Relaxed structures from a DFT study of these cases:
- solid Tm(C2H12B2N)3(thf) (C2H12B2N has SMILES [BH3-][N+]([BH3-])(C)C); molecular crystal, 4 formula units per primitive cell
- gaseous Tm(C2H12B2N)3(thf) (C2H12B2N has SMILES [BH3-][N+]([BH3-])(C)C); 4 formula units per primitive cell

They can include metastable forms, forms that only their symmetry keeps from distorting, and reference structures, such as a clean host or a free molecule. Many lattices were held, and may come from another functional.

The crystal (TmB6C10H44N3O), relaxed in rev-vdW-DF2 with the lattice free:
{"group": "P2_1/c", "cell": {"a": 10.443, "b": 10.745, "c": 19.026, "beta": 95.99}, "sites": [["B", "4e", 0.0211, 0.61, 0.1609], ["B", "4e", 0.1213, 0.6749, 0.6787], ["B", "4e", 0.2304, 0.7253, 0.9739], ["B", "4e", 0.3601, 0.605, 0.5436], ["B", "4e", 0.379, 0.5062, 0.2181], ["B", "4e", 0.4873, 0.145, 0.3529], ["C", "4e", 0.0239, 0.719, 0.2782], ["C", "4e", 0.1167, 0.2019, 0.8205], ["C", "4e", 0.1207, 0.1249, 0.5758], ["C", "4e", 0.1535, 0.2448, 0.5389], ["C", "4e", 0.1595, 0.5531, 0.4619], ["C", "4e", 0.2842, 0.0847, 0.4989], ["C", "4e", 0.2907, 0.2206, 0.5202], ["C", "4e", 0.3523, 0.6137, 0.4112], ["C", "4e", 0.4069, 0.5683, 0.8164], ["C", "4e", 0.4095, 0.0908, 0.2266], ["H", "4e", 0.0197, 0.0961, 0.565], ["H", "4e", 0.0226, 0.6306, 0.0969], ["H", "4e", 0.0237, 0.6905, 0.8053], ["H", "4e", 0.055, 0.1597, 0.2068], ["H", "4e", 0.065, 0.0381, 0.3291], ["H", "4e", 0.0867, 0.241, 0.9907], ["H", "4e", 0.0961, 0.58, 0.4143], ["H", "4e", 0.1063, 0.5611, 0.5086], ["H", "4e", 0.1127, 0.6743, 0.6135], ["H", "4e", 0.1162, 0.6722, 0.2935], ["H", "4e", 0.1172, 0.5699, 0.7018], ["H", "4e", 0.1221, 0.1115, 0.7936], ["H", "4e", 0.1251, 0.5629, 0.1846], ["H", "4e", 0.1273, 0.1873, 0.8779], ["H", "4e", 0.1422, 0.7202, 0.013], ["H", "4e", 0.1474, 0.1735, 0.0733], ["H", "4e", 0.1475, 0.1299, 0.6333], ["H", "4e", 0.1908, 0.683, 0.9164], ["H", "4e", 0.1909, 0.0437, 0.9568], ["H", "4e", 0.1952, 0.2374, 0.3067], ["H", "4e", 0.2257, 0.7224, 0.7026], ["H", "4e", 0.2375, 0.0707, 0.4448], ["H", "4e", 0.2936, 0.6306, 0.3606], ["H", "4e", 0.3048, 0.6516, 0.5923], ["H", "4e", 0.3077, 0.5422, 0.8251], ["H", "4e", 0.3095, 0.1148, 0.2347], ["H", "4e", 0.3205, 0.2199, 0.9779], ["H", "4e", 0.3235, 0.6637, 0.0004], ["H", "4e", 0.324, 0.603, 0.2334], ["H", "4e", 0.3289, 0.0342, 0.6609], ["H", "4e", 0.3606, 0.2341, 0.5672], ["H", "4e", 0.3626, 0.0067, 0.0549], ["H", "4e", 0.3724, 0.0719, 0.7638], ["H", "4e", 0.3774, 0.0365, 0.5049], ["H", "4e", 0.3837, 0.1845, 0.3657], ["H", "4e", 0.3893, 0.5177, 0.4128], ["H", "4e", 0.4041, 0.6411, 0.7756], ["H", "4e", 0.4091, 0.0201, 0.1847], ["H", "4e", 0.4347, 0.6778, 0.4163], ["H", "4e", 0.4457, 0.7312, 0.1664], ["H", "4e", 0.4566, 0.6039, 0.8662], ["H", "4e", 0.4576, 0.5971, 0.0923], ["H", "4e", 0.4592, 0.1749, 0.2108], ["H", "4e", 0.4659, 0.6512, 0.5422], ["N", "4e", 0.0098, 0.7386, 0.2005], ["N", "4e", 0.2743, 0.6352, 0.4711], ["N", "4e", 0.4778, 0.042, 0.2935], ["O", "4e", 0.2015, 0.0269, 0.5483], ["Tm", "4e", 0.2554, 0.6552, 0.1115]]}

A free molecule (6 B, 10 C, 44 H, 3 N, 1 O and 1 Tm atoms), relaxed in rev-vdW-DF2:
65
pbc="F F F"
H 2.265 -1.961 0.65
H 1.475 -3.272 -0.286
H 2.252 -0.165 -2.438
H 0.894 -1.134 -3.1
H 4.034 -1.712 -0.999
H 3.775 -3.477 -1.09
H 3.486 -2.042 -3.386
H 2.189 -3.196 -2.97
H -2.806 -3.045 3.548
H -1.111 -3.273 3.023
H -2.425 -4.175 2.196
H -3.865 -3.014 0.604
H -4.387 -2.029 2.02
H -3.804 -1.22 0.537
H 2.423 3.009 3.433
H 1.232 3.512 2.193
H 2.979 3.788 1.904
H 4.439 1.89 1.477
H 3.751 0.237 1.435
H 3.875 1.104 2.999
H -1.269 3.388 -3.561
H -0.641 3.589 -1.895
H -2.355 3.977 -2.249
H -3.916 2.175 -2.747
H -3.341 0.478 -2.731
H -2.821 1.575 -4.05
H -0.927 -0.876 3.09
H -2.896 -0.355 3.124
H -1.204 -3.399 0.09
H 2.796 2.632 -0.425
H 1.354 0.647 3.503
H -3.201 2.412 -0.3
H -0.365 0.937 -3.648
H -1.806 0.133 1.562
H -1.589 -1.496 -0.371
H -0.15 -1.936 0.985
H 0.869 2.338 0.057
H 2.082 0.763 -0.313
H 0.127 1.313 2.054
H 1.328 -0.284 1.728
H -1.249 2.149 0.025
H -2.425 0.562 -0.423
H -1.015 -0.206 -2.122
H 0.285 1.312 -1.807
O 1.224 -1.35 -1.056
C 2.06 -2.342 -0.36
C 1.75 -1.146 -2.415
C 3.296 -2.498 -1.23
C 2.723 -2.292 -2.636
C -2.152 -3.225 2.681
C -3.676 -2.097 1.185
C 2.24 3.107 2.353
C 3.686 1.22 1.921
C -1.518 3.306 -2.492
C -3.069 1.512 -2.979
N -2.289 -2.107 1.715
N 2.329 1.775 1.703
N -1.889 1.905 -2.169
B -1.949 -0.729 2.455
B -1.257 -2.27 0.54
B 2.017 1.901 0.155
B 1.231 0.813 2.31
B -2.233 1.762 -0.629
B -0.682 0.93 -2.475
Tm -0.183 0.17 0.098
